Relaxed structures from a DFT study of Ni at the Σ5 (310)[001] symmetric tilt grain boundary in fcc Rh

They can include metastable forms and reference structures, such as a clean host or a free molecule. Learned potentials proposed many of the starting structures, and made any amorphous part.

A periodic cell (NiRh151, net moment 2.8 μB), relaxed in r2SCAN with the first 24 atoms held:
152
Lattice="7.6012 6.0093 0 -7.6012 6.0093 0 0 0 23.541" pbc="T T T"
Rh -1.9 2.79 0.584
Rh 1.9 2.79 0.584
Rh -1.9 8.799 0.584
Rh 1.9 8.799 0.584
Rh 0 0.885 0.99
Rh -3.801 6.894 0.99
Rh 0 6.894 0.99
Rh 3.801 6.894 0.99
Rh -5.701 5.105 1.767
Rh -1.9 5.105 1.767
Rh 1.9 5.105 1.767
Rh 5.701 5.105 1.767
Rh -1.9 2.1 21.774
Rh 1.9 2.1 21.774
Rh -1.9 8.109 21.774
Rh 1.9 8.109 21.774
Rh -3.8 3.89 22.551
Rh 0 3.889 22.551
Rh 3.8 3.89 22.551
Rh 0 9.899 22.551
Rh -5.701 5.795 22.957
Rh -1.9 5.795 22.957
Rh 1.9 5.794 22.957
Rh 5.701 5.795 22.957
Rh -3.801 3.297 2.268
Rh 0 3.299 2.266
Rh 3.801 3.297 2.269
Rh -0.001 9.308 2.266
Rh -1.893 1.504 2.858
Rh -5.699 7.511 2.855
Rh -1.9 7.511 2.855
Rh 1.896 7.514 2.858
Rh -3.801 5.694 3.484
Rh 0 5.694 3.484
Rh 3.8 5.696 3.485
Rh -0.002 11.704 3.484
Rh -1.9 3.89 4.111
Rh 1.9 3.89 4.113
Rh -1.901 9.899 4.114
Rh 1.899 9.9 4.111
Rh 0.005 2.095 4.691
Rh -3.8 8.103 4.693
Rh -0.005 8.104 4.691
Rh 3.801 8.106 4.689
Rh -5.7 6.311 5.266
Rh -1.903 6.311 5.266
Rh 1.899 6.312 5.263
Rh 5.7 6.311 5.263
Rh -3.802 4.504 5.889
Rh -0.001 4.503 5.887
Rh 3.799 4.495 5.893
Rh -0.003 10.511 5.887
Rh -1.901 2.689 6.509
Rh 1.907 2.691 6.517
Rh -1.911 8.7 6.518
Rh 1.896 8.698 6.509
Rh -0.004 0.896 7.086
Rh -3.804 6.924 7.096
Rh -0.004 6.905 7.085
Rh 3.797 6.902 7.083
Rh -5.705 5.112 7.66
Rh -1.902 5.113 7.66
Rh 1.912 5.101 7.657
Rh 5.683 5.101 7.657
Rh -3.803 3.305 8.288
Rh 0.006 3.305 8.287
Ni 3.798 3.302 8.287
Rh -0.011 9.314 8.287
Rh -5.692 7.509 8.916
Rh -1.919 7.509 8.916
Rh 1.895 7.495 8.917
Rh 5.699 7.495 8.917
Rh -3.804 5.708 9.501
Rh 0 5.703 9.502
Rh 3.797 5.689 9.484
Rh -0.007 11.711 9.502
Rh -1.9 3.895 9.997
Rh 1.921 3.886 9.974
Rh -1.929 9.895 9.973
Rh 1.894 9.904 9.997
Rh -0.003 2.105 10.789
Rh -3.803 8.114 10.776
Rh -0.001 8.114 10.786
Rh 3.799 8.104 10.786
Rh -5.709 6.211 11.182
Rh -1.898 6.212 11.182
Rh 1.904 6.201 11.178
Rh 5.691 6.201 11.178
Rh 1.901 3.23 12.338
Rh -1.907 9.239 12.338
Rh -1.906 3.224 12.351
Rh 1.898 9.234 12.351
Rh -3.807 5.127 12.755
Rh -0.006 5.127 12.758
Rh 3.794 5.128 12.761
Rh -0.007 11.136 12.758
Rh -5.705 6.921 13.528
Rh -1.906 6.921 13.529
Rh 1.895 6.917 13.529
Rh 5.696 6.918 13.528
Rh -0.001 2.715 14.028
Rh -3.804 8.724 14.029
Rh -0.006 8.724 14.028
Rh 3.797 8.724 14.034
Rh -5.706 4.511 14.619
Rh -1.904 4.511 14.62
Rh 1.896 4.51 14.618
Rh 5.696 4.51 14.618
Rh -0.002 0.316 15.246
Rh -3.804 6.325 15.246
Rh -0.004 6.325 15.246
Rh 3.798 6.324 15.247
Rh -1.9 2.12 15.875
Rh 1.9 2.12 15.876
Rh -1.902 8.129 15.876
Rh 1.898 8.129 15.875
Rh -3.803 3.915 16.453
Rh -0.002 3.914 16.452
Rh 3.798 3.914 16.452
Rh -0.002 9.923 16.452
Rh -5.705 5.705 17.029
Rh -1.904 5.705 17.029
Rh 1.897 5.705 17.028
Rh 5.698 5.705 17.028
Rh -0.002 1.505 17.652
Rh -3.803 7.514 17.652
Rh -0.003 7.514 17.652
Rh 3.798 7.514 17.651
Rh -1.902 3.314 18.275
Rh 1.899 3.314 18.275
Rh -1.901 9.323 18.275
Rh 1.899 9.323 18.275
Rh -3.803 5.104 18.852
Rh -0.003 5.104 18.852
Rh 3.798 5.104 18.852
Rh -0.003 11.114 18.852
Rh -5.704 6.9 19.428
Rh -1.904 6.899 19.428
Rh 1.897 6.899 19.427
Rh 5.697 6.899 19.427
Rh -0.002 2.694 20.057
Rh -3.802 8.704 20.057
Rh -0.002 8.704 20.057
Rh 3.799 8.703 20.057
Rh -5.701 4.509 20.686
Rh -1.901 4.509 20.686
Rh 1.9 4.509 20.686
Rh 5.701 4.509 20.686
Rh -0.001 0.295 21.271
Rh -3.801 6.305 21.272
Rh 0 6.304 21.272
Rh 3.8 6.303 21.271

A periodic cell (NiRh151, net moment 1.4 μB), relaxed in r2SCAN with the first 24 atoms held:
152
Lattice="7.6012 6.0093 0 -7.6012 6.0093 0 0 0 23.541" pbc="T T T"
Rh -1.9 2.79 0.584
Rh 1.9 2.79 0.584
Rh -1.9 8.799 0.584
Rh 1.9 8.799 0.584
Rh 0 0.885 0.99
Rh -3.801 6.894 0.99
Rh 0 6.894 0.99
Rh 3.801 6.894 0.99
Rh -5.701 5.105 1.767
Rh -1.9 5.105 1.767
Rh 1.9 5.105 1.767
Rh 5.701 5.105 1.767
Rh -1.9 2.1 21.774
Rh 1.9 2.1 21.774
Rh -1.9 8.109 21.774
Rh 1.9 8.109 21.774
Rh -3.8 3.89 22.551
Rh 0 3.889 22.551
Rh 3.8 3.89 22.551
Rh 0 9.899 22.551
Rh -5.701 5.795 22.957
Rh -1.9 5.795 22.957
Rh 1.9 5.794 22.957
Rh 5.701 5.795 22.957
Rh -3.801 3.302 2.268
Rh 0 3.301 2.268
Rh 3.801 3.303 2.266
Rh 0 9.31 2.269
Rh -1.9 1.507 2.856
Rh 1.902 1.507 2.854
Rh -1.9 7.516 2.854
Rh 1.902 7.516 2.856
Rh -3.801 5.703 3.484
Rh -0.002 5.703 3.483
Rh 3.8 5.702 3.487
Rh 0 11.712 3.483
Rh -1.9 3.9 4.113
Rh 1.9 3.901 4.112
Rh -1.901 9.911 4.112
Rh 1.9 9.909 4.113
Rh 0.002 2.106 4.688
Rh -3.801 8.116 4.689
Rh -0.002 8.115 4.689
Rh 3.8 8.114 4.69
Rh -5.701 6.325 5.266
Rh -1.902 6.325 5.266
Rh 1.896 6.327 5.269
Rh 5.704 6.327 5.269
Rh -3.802 4.516 5.888
Rh -0.001 4.517 5.889
Rh 3.799 4.521 5.887
Rh -0.002 10.526 5.89
Rh -1.9 2.708 6.51
Rh 1.898 2.712 6.511
Rh -1.904 8.722 6.511
Rh 1.895 8.717 6.51
Rh 0.001 0.919 7.091
Rh -3.804 6.93 7.086
Rh -0.008 6.929 7.09
Rh 3.797 6.931 7.091
Rh -5.705 5.133 7.664
Rh -1.902 5.133 7.664
Rh 1.895 5.135 7.67
Rh 5.7 5.135 7.67
Rh -3.803 3.326 8.291
Rh -0.003 3.333 8.297
Rh 3.797 3.33 8.299
Rh -0.003 9.343 8.297
Rh -1.902 1.518 8.919
Rh 1.91 1.518 8.921
Rh -1.92 7.528 8.922
Rh 1.893 7.527 8.919
Rh -3.804 5.726 9.492
Rh -0.011 5.731 9.52
Rh 3.798 5.725 9.508
Rh 0.003 11.74 9.52
Rh -1.91 3.934 10.015
Rh 1.906 3.916 10.017
Rh -1.914 9.925 10.016
Rh 1.902 9.943 10.014
Ni -3.804 8.143 10.719
Rh -0.002 2.132 10.773
Rh -0.002 8.141 10.773
Rh 3.798 8.144 10.779
Rh 1.898 6.243 11.188
Rh 5.697 6.243 11.188
Rh -5.675 6.275 11.188
Rh -1.933 6.277 11.189
Rh 1.926 3.169 12.337
Rh -1.933 9.178 12.337
Rh -1.904 3.199 12.356
Rh 1.897 9.208 12.356
Rh -3.807 5.103 12.745
Rh -0.006 5.099 12.732
Rh 3.794 5.099 12.74
Rh -0.007 11.107 12.732
Rh -5.702 6.886 13.547
Rh -1.909 6.886 13.548
Rh 1.895 6.893 13.541
Rh 5.696 6.893 13.541
Rh 0.001 2.687 14.03
Rh -3.805 8.697 14.046
Rh -0.009 8.697 14.03
Rh 3.797 8.699 14.039
Rh -1.902 4.484 14.62
Rh 1.894 4.482 14.608
Rh -1.904 10.491 14.608
Rh 1.893 10.493 14.62
Rh -0.004 0.292 15.249
Rh -0.002 6.301 15.25
Rh 3.798 6.301 15.249
Rh -3.804 6.298 15.257
Rh -1.899 2.1 15.879
Rh 1.898 2.099 15.882
Rh -1.9 8.108 15.882
Rh 1.896 8.109 15.879
Rh -3.803 3.895 16.456
Rh -0.001 3.896 16.452
Rh 3.798 3.897 16.452
Rh -0.004 9.905 16.452
Rh -5.706 5.687 17.032
Rh -1.902 5.687 17.032
Rh 1.897 5.687 17.028
Rh 5.697 5.687 17.028
Rh -0.003 1.489 17.655
Rh -3.803 7.5 17.655
Rh -0.002 7.499 17.655
Rh 3.798 7.498 17.652
Rh -1.902 3.301 18.277
Rh 1.899 3.301 18.277
Rh -1.902 9.31 18.277
Rh 1.899 9.31 18.277
Rh -3.803 5.093 18.854
Rh -0.002 5.093 18.853
Rh 3.798 5.092 18.852
Rh -0.003 11.102 18.853
Rh -5.705 6.89 19.43
Rh -1.904 6.89 19.43
Rh 1.897 6.889 19.428
Rh 5.697 6.889 19.428
Rh -0.002 2.687 20.057
Rh -3.802 8.696 20.058
Rh -0.002 8.696 20.057
Rh 3.799 8.696 20.057
Rh -1.901 4.504 20.687
Rh 1.9 4.503 20.687
Rh -1.901 10.513 20.687
Rh 1.9 10.513 20.687
Rh -0.001 0.29 21.272
Rh -3.801 6.3 21.273
Rh 0 6.299 21.272
Rh 3.8 6.3 21.273

A slab (NiRh152, net moment 4.3 μB), relaxed in r2SCAN with the first 24 atoms held:
153
Lattice="7.6012 6.0093 0 -7.6012 6.0093 0 0 0 35.29" pbc="T T F"
Rh -1.902 2.07 15.888
Rh 1.899 2.069 15.888
Rh -1.902 8.079 15.888
Rh 1.899 8.079 15.888
Rh -3.802 3.863 16.633
Rh -0.002 3.863 16.633
Rh 3.799 3.863 16.633
Rh -0.002 9.872 16.633
Rh -5.702 5.768 17.058
Rh -1.902 5.768 17.058
Rh 1.899 5.768 17.058
Rh 5.699 5.768 17.058
Rh -1.902 2.848 18.229
Rh 1.899 2.848 18.229
Rh -1.902 8.857 18.229
Rh 1.899 8.857 18.229
Rh -0.002 0.94 18.611
Rh -3.802 6.949 18.611
Rh -0.002 6.949 18.611
Rh 3.799 6.949 18.611
Rh -5.702 5.164 19.42
Rh -1.902 5.164 19.42
Rh 1.899 5.164 19.42
Rh 5.699 5.164 19.42
Ni -0.005 1.463 6.075
Rh -1.864 3.26 6.47
Rh 1.853 3.26 6.47
Rh -1.9 9.296 6.484
Rh 1.889 9.296 6.483
Rh -3.792 5.045 7.035
Rh 3.783 5.046 7.034
Rh -0.005 5.064 7.041
Rh -0.005 11.08 7.004
Rh -5.678 6.86 7.542
Rh 5.669 6.86 7.54
Rh -1.902 6.872 7.568
Rh 1.893 6.871 7.57
Rh -3.812 8.662 8.103
Rh -0.005 8.661 8.123
Rh 3.801 8.661 8.104
Rh -0.005 2.686 8.184
Rh -1.909 10.5 8.75
Rh 1.897 10.499 8.749
Rh -1.91 4.495 8.763
Rh 1.901 4.496 8.763
Rh -0.003 0.293 9.362
Rh -3.799 6.308 9.358
Rh -0.003 6.299 9.363
Rh 3.79 6.308 9.359
Rh -1.903 8.085 9.944
Rh 1.895 8.085 9.944
Rh -1.909 2.075 9.954
Rh 1.903 2.076 9.954
Rh -0.004 9.892 10.547
Rh -3.805 3.88 10.553
Rh -0.004 3.887 10.573
Rh 3.797 3.879 10.554
Rh -5.703 5.674 11.133
Rh 5.697 5.674 11.133
Rh -1.897 5.673 11.15
Rh 1.89 5.673 11.15
Rh -0.004 1.47 11.755
Rh -3.801 7.478 11.758
Rh -0.003 7.484 11.761
Rh 3.795 7.478 11.758
Rh -1.904 3.264 12.365
Rh 1.899 3.264 12.365
Rh -1.902 9.273 12.359
Rh 1.898 9.274 12.359
Rh -3.806 5.068 12.948
Rh 3.8 5.068 12.949
Rh -0.003 11.076 12.947
Rh -0.002 5.073 12.968
Rh -5.705 6.867 13.541
Rh -1.904 6.868 13.541
Rh 1.897 6.868 13.541
Rh 5.698 6.867 13.54
Rh -0.003 2.66 14.162
Rh -3.802 8.671 14.16
Rh -0.003 8.672 14.163
Rh 3.796 8.671 14.16
Rh -1.901 4.473 14.779
Rh 1.898 4.472 14.779
Rh -1.901 10.483 14.779
Rh 1.898 10.483 14.778
Rh -0.002 0.261 15.37
Rh -3.802 6.269 15.37
Rh -0.001 6.274 15.377
Rh 3.8 6.27 15.37
Rh -3.802 3.355 19.917
Rh -0.001 3.355 19.917
Rh 3.8 3.355 19.917
Rh -0.001 9.364 19.917
Rh -1.902 1.559 20.497
Rh 1.899 1.559 20.497
Rh -1.902 7.568 20.497
Rh 1.899 7.568 20.497
Rh -3.803 5.757 21.127
Rh -0.003 5.757 21.127
Rh 3.798 5.757 21.127
Rh -0.003 11.766 21.127
Rh -1.904 3.951 21.748
Rh 1.897 3.951 21.748
Rh -1.904 9.961 21.748
Rh 1.897 9.961 21.748
Rh -0.003 2.15 22.333
Rh -3.804 8.159 22.333
Rh -0.003 8.159 22.334
Rh 3.798 8.159 22.333
Rh -5.703 6.359 22.925
Rh -1.903 6.359 22.925
Rh 1.898 6.359 22.925
Rh 5.699 6.359 22.925
Rh -3.804 4.565 23.526
Rh -0.003 4.565 23.526
Rh 3.797 4.565 23.526
Rh -0.003 10.574 23.526
Rh -1.903 2.757 24.146
Rh 1.897 2.757 24.146
Rh -1.903 8.766 24.146
Rh 1.897 8.766 24.146
Rh -0.004 0.966 24.731
Rh -3.805 6.975 24.731
Rh -0.004 6.975 24.731
Rh 3.797 6.975 24.731
Rh -5.705 5.17 25.341
Rh -1.904 5.17 25.341
Rh 1.897 5.17 25.341
Rh 5.697 5.17 25.341
Rh -3.805 3.395 25.922
Rh -0.004 3.395 25.922
Rh 3.796 3.395 25.922
Rh -0.004 9.404 25.922
Rh -1.906 1.577 26.529
Rh 1.895 1.577 26.529
Rh -1.906 7.586 26.529
Rh 1.895 7.586 26.529
Rh -3.806 5.745 27.168
Rh -0.006 5.745 27.168
Rh 3.795 5.745 27.168
Rh -0.006 11.754 27.168
Rh -1.905 3.954 27.713
Rh 1.896 3.954 27.713
Rh -1.905 9.963 27.713
Rh 1.896 9.963 27.713
Rh -0.005 2.141 28.245
Rh -3.806 8.15 28.244
Rh -0.005 8.15 28.244
Rh 3.796 8.15 28.244
Rh -5.706 6.385 28.793
Rh -1.905 6.384 28.793
Rh 1.895 6.385 28.793
Rh 5.696 6.384 28.793

A slab (NiRh151, net moment 4.2 μB), relaxed in r2SCAN with the first 24 atoms held:
152
Lattice="7.6012 6.0093 0 -7.6012 6.0093 0 0 0 35.29" pbc="T T F"
Rh -1.902 2.07 15.888
Rh 1.899 2.069 15.888
Rh -1.902 8.079 15.888
Rh 1.899 8.079 15.888
Rh -3.802 3.863 16.633
Rh -0.002 3.863 16.633
Rh 3.799 3.863 16.633
Rh -0.002 9.872 16.633
Rh -5.702 5.768 17.058
Rh -1.902 5.768 17.058
Rh 1.899 5.768 17.058
Rh 5.699 5.768 17.058
Rh -1.902 2.848 18.229
Rh 1.899 2.848 18.229
Rh -1.902 8.857 18.229
Rh 1.899 8.857 18.229
Rh -0.002 0.94 18.611
Rh -3.802 6.949 18.611
Rh -0.002 6.949 18.611
Rh 3.799 6.949 18.611
Rh -5.702 5.164 19.42
Rh -1.902 5.164 19.42
Rh 1.899 5.164 19.42
Rh 5.699 5.164 19.42
Rh -1.906 3.291 6.494
Rh 1.895 3.291 6.494
Rh -1.906 9.3 6.494
Rh 1.895 9.3 6.494
Rh -3.805 5.057 7.042
Rh -0.005 5.057 7.042
Rh 3.796 5.057 7.042
Rh -0.005 11.066 7.042
Rh -5.705 6.87 7.573
Rh -1.905 6.87 7.573
Rh 1.896 6.87 7.573
Rh 5.697 6.87 7.573
Rh -0.006 2.651 8.119
Rh -3.806 8.661 8.119
Rh -0.005 8.661 8.119
Rh 3.795 8.661 8.119
Rh -1.906 4.493 8.758
Rh 1.895 4.493 8.758
Rh -1.906 10.503 8.758
Rh 1.895 10.503 8.758
Rh -0.004 0.302 9.365
Rh -3.804 6.311 9.365
Rh -0.004 6.311 9.365
Rh 3.797 6.311 9.365
Rh -1.904 2.077 9.946
Rh 1.897 2.077 9.946
Rh -1.904 8.086 9.946
Rh 1.897 8.086 9.946
Rh -3.805 3.882 10.555
Rh -0.004 3.882 10.555
Rh 3.797 3.882 10.555
Rh -0.004 9.891 10.555
Rh -5.704 5.674 11.141
Rh -1.903 5.674 11.141
Rh 1.897 5.674 11.141
Rh 5.698 5.674 11.141
Rh -0.003 1.472 11.761
Rh -3.804 7.481 11.761
Rh -0.003 7.481 11.761
Rh 3.797 7.481 11.761
Rh -1.903 3.264 12.361
Rh 1.898 3.264 12.361
Rh -1.903 9.273 12.361
Rh 1.898 9.273 12.361
Rh -3.803 5.068 12.95
Rh -0.003 5.068 12.95
Rh 3.798 5.068 12.95
Rh -0.003 11.077 12.95
Rh -5.704 6.869 13.543
Rh -1.904 6.869 13.543
Rh 1.897 6.868 13.543
Rh 5.697 6.868 13.543
Rh -0.003 2.662 14.161
Rh -3.803 8.671 14.161
Rh -0.003 8.671 14.161
Rh 3.798 8.671 14.161
Rh -1.902 4.473 14.779
Rh 1.899 4.473 14.779
Rh -1.902 10.483 14.779
Rh 1.899 10.483 14.779
Rh -0.001 0.261 15.371
Rh -3.802 6.271 15.371
Rh -0.001 6.271 15.372
Rh 3.799 6.27 15.371
Rh -3.802 3.356 19.917
Rh -0.001 3.356 19.916
Rh 3.799 3.355 19.917
Rh 0 9.364 19.917
Rh -1.902 1.559 20.497
Rh 1.899 1.559 20.496
Rh -1.902 7.57 20.495
Rh 1.899 7.568 20.497
Rh -3.803 5.758 21.126
Rh -0.003 5.758 21.126
Rh 3.798 5.757 21.127
Rh -0.004 11.766 21.127
Rh -1.904 3.952 21.747
Rh 1.896 3.951 21.748
Rh 1.897 9.96 21.748
Rh -1.904 9.961 21.754
Rh -0.002 2.151 22.333
Rh -3.804 8.16 22.333
Rh -0.002 8.16 22.332
Rh 3.797 8.16 22.333
Rh -5.702 6.361 22.922
Rh -1.903 6.361 22.924
Rh 1.896 6.361 22.922
Rh 5.698 6.361 22.925
Rh -3.804 4.565 23.526
Rh -0.003 4.566 23.526
Rh 3.794 4.566 23.532
Rh 0 10.576 23.531
Rh -1.903 2.758 24.144
Rh 1.899 2.756 24.148
Rh -1.903 8.772 24.133
Rh 1.895 8.766 24.148
Rh -0.001 0.967 24.73
Rh -3.802 6.973 24.732
Rh -0.007 6.973 24.733
Rh 3.793 6.977 24.73
Rh -5.706 5.171 25.332
Rh -1.904 5.174 25.341
Rh 1.898 5.171 25.332
Rh 5.697 5.17 25.34
Rh -3.802 3.397 25.923
Rh -0.007 3.397 25.923
Rh 3.798 3.389 25.929
Rh -0.006 9.399 25.928
Rh -1.905 1.568 26.523
Rh 1.901 1.578 26.531
Rh -1.905 7.585 26.537
Rh 1.889 7.588 26.531
Rh -3.802 5.745 27.18
Rh -0.01 5.746 27.179
Rh 3.793 5.743 27.164
Rh -0.003 11.752 27.164
Rh -1.905 3.948 27.694
Rh 1.883 3.958 27.712
Rh -1.904 9.958 27.71
Rh 1.908 9.967 27.711
Rh -0.004 2.136 28.241
Rh 3.795 8.145 28.241
Rh -3.797 8.144 28.252
Rh -0.014 8.145 28.252
Ni -1.906 6.375 28.674
Rh -5.704 6.383 28.794
Rh 1.893 6.384 28.793
Rh 5.696 6.384 28.792

A slab (NiRh151, net moment 5.4 μB), relaxed in r2SCAN with the first 24 atoms held:
152
Lattice="7.6012 6.0093 0 -7.6012 6.0093 0 0 0 35.29" pbc="T T F"
Rh -1.902 2.07 15.888
Rh 1.899 2.069 15.888
Rh -1.902 8.079 15.888
Rh 1.899 8.079 15.888
Rh -3.802 3.863 16.633
Rh -0.002 3.863 16.633
Rh 3.799 3.863 16.633
Rh -0.002 9.872 16.633
Rh -5.702 5.768 17.058
Rh -1.902 5.768 17.058
Rh 1.899 5.768 17.058
Rh 5.699 5.768 17.058
Rh -1.902 2.848 18.229
Rh 1.899 2.848 18.229
Rh -1.902 8.857 18.229
Rh 1.899 8.857 18.229
Rh -0.002 0.94 18.611
Rh -3.802 6.949 18.611
Rh -0.002 6.949 18.611
Rh 3.799 6.949 18.611
Rh -5.702 5.164 19.42
Rh -1.902 5.164 19.42
Rh 1.899 5.164 19.42
Rh 5.699 5.164 19.42
Rh -1.905 3.291 6.494
Rh 1.895 3.291 6.494
Rh -1.906 9.3 6.494
Rh 1.895 9.3 6.494
Rh -3.805 5.057 7.042
Rh -0.005 5.057 7.042
Rh 3.796 5.057 7.042
Rh -0.005 11.066 7.042
Rh -5.705 6.87 7.573
Rh -1.905 6.87 7.573
Rh 1.896 6.87 7.573
Rh 5.697 6.87 7.573
Rh -0.005 2.652 8.119
Rh -3.806 8.661 8.119
Rh -0.006 8.661 8.119
Rh 3.795 8.661 8.119
Rh -1.906 4.493 8.758
Rh 1.895 4.494 8.758
Rh -1.906 10.503 8.758
Rh 1.895 10.503 8.758
Rh -0.004 0.302 9.365
Rh -3.804 6.311 9.364
Rh -0.004 6.311 9.365
Rh 3.797 6.311 9.364
Rh -1.904 2.077 9.946
Rh 1.897 2.077 9.946
Rh -1.904 8.086 9.946
Rh 1.897 8.086 9.946
Rh -3.804 3.882 10.555
Rh -0.004 3.882 10.555
Rh 3.797 3.882 10.555
Rh -0.004 9.891 10.555
Rh -5.704 5.674 11.141
Rh -1.903 5.674 11.141
Rh 1.897 5.674 11.141
Rh 5.698 5.674 11.141
Rh -0.003 1.472 11.761
Rh -3.804 7.481 11.761
Rh -0.003 7.481 11.761
Rh 3.797 7.481 11.761
Rh -1.903 3.264 12.361
Rh 1.898 3.264 12.361
Rh -1.903 9.273 12.361
Rh 1.898 9.273 12.361
Rh -3.803 5.068 12.95
Rh -0.003 5.068 12.95
Rh 3.798 5.068 12.95
Rh -0.003 11.077 12.95
Rh -5.704 6.869 13.543
Rh -1.904 6.869 13.543
Rh 1.897 6.869 13.543
Rh 5.697 6.868 13.543
Rh -0.003 2.662 14.161
Rh -3.803 8.672 14.161
Rh -0.003 8.672 14.161
Rh 3.798 8.672 14.161
Rh -1.902 4.473 14.779
Rh 1.899 4.473 14.779
Rh -1.902 10.483 14.779
Rh 1.899 10.483 14.779
Rh -0.001 0.261 15.372
Rh -3.802 6.271 15.371
Rh -0.001 6.271 15.372
Rh 3.8 6.27 15.371
Rh -3.802 3.355 19.917
Rh -0.001 3.355 19.917
Rh 3.8 3.356 19.915
Rh -0.001 9.364 19.917
Rh -1.902 1.558 20.497
Rh 1.899 1.56 20.496
Rh -1.902 7.569 20.496
Rh 1.899 7.567 20.497
Rh -3.804 5.758 21.125
Rh -0.003 5.757 21.126
Rh 3.798 5.756 21.132
Rh -0.003 11.766 21.126
Rh -1.904 3.951 21.747
Rh 1.897 3.953 21.749
Rh -1.904 9.962 21.749
Rh 1.898 9.961 21.748
Rh -0.002 2.152 22.331
Rh -3.804 8.163 22.331
Rh -0.004 8.162 22.331
Rh 3.798 8.159 22.333
Rh -5.703 6.36 22.923
Rh -1.903 6.36 22.923
Rh 1.894 6.36 22.93
Rh 5.702 6.361 22.93
Rh -3.804 4.565 23.525
Rh -0.002 4.564 23.528
Rh 3.797 4.568 23.528
Rh -0.004 10.574 23.528
Rh -1.901 2.758 24.145
Rh 1.898 2.759 24.144
Rh -1.905 8.768 24.144
Rh 1.895 8.768 24.145
Rh -0.005 0.966 24.726
Rh -3.805 6.979 24.728
Rh -0.003 6.975 24.726
Rh 3.796 6.977 24.732
Rh -5.705 5.173 25.336
Rh -1.904 5.173 25.336
Rh 1.896 5.169 25.347
Rh 5.698 5.169 25.347
Rh -3.805 3.391 25.919
Rh -0.005 3.397 25.928
Rh 3.796 3.385 25.935
Rh -0.004 9.407 25.927
Rh -1.904 1.575 26.525
Rh 1.895 1.578 26.523
Rh -1.906 7.588 26.523
Rh 1.894 7.585 26.525
Rh -3.806 5.747 27.147
Rh -0.016 5.747 27.179
Rh 3.796 5.74 27.164
Rh 0.004 11.755 27.179
Rh 1.903 3.941 27.714
Rh -1.913 3.957 27.711
Rh -1.913 9.95 27.714
Rh 1.903 9.967 27.711
Ni -3.807 8.097 28.142
Rh -0.006 2.138 28.24
Rh -0.004 8.148 28.24
Rh 3.795 8.147 28.241
Rh -5.667 6.421 28.794
Rh -1.943 6.422 28.795
Rh 1.896 6.387 28.795
Rh 5.695 6.388 28.795
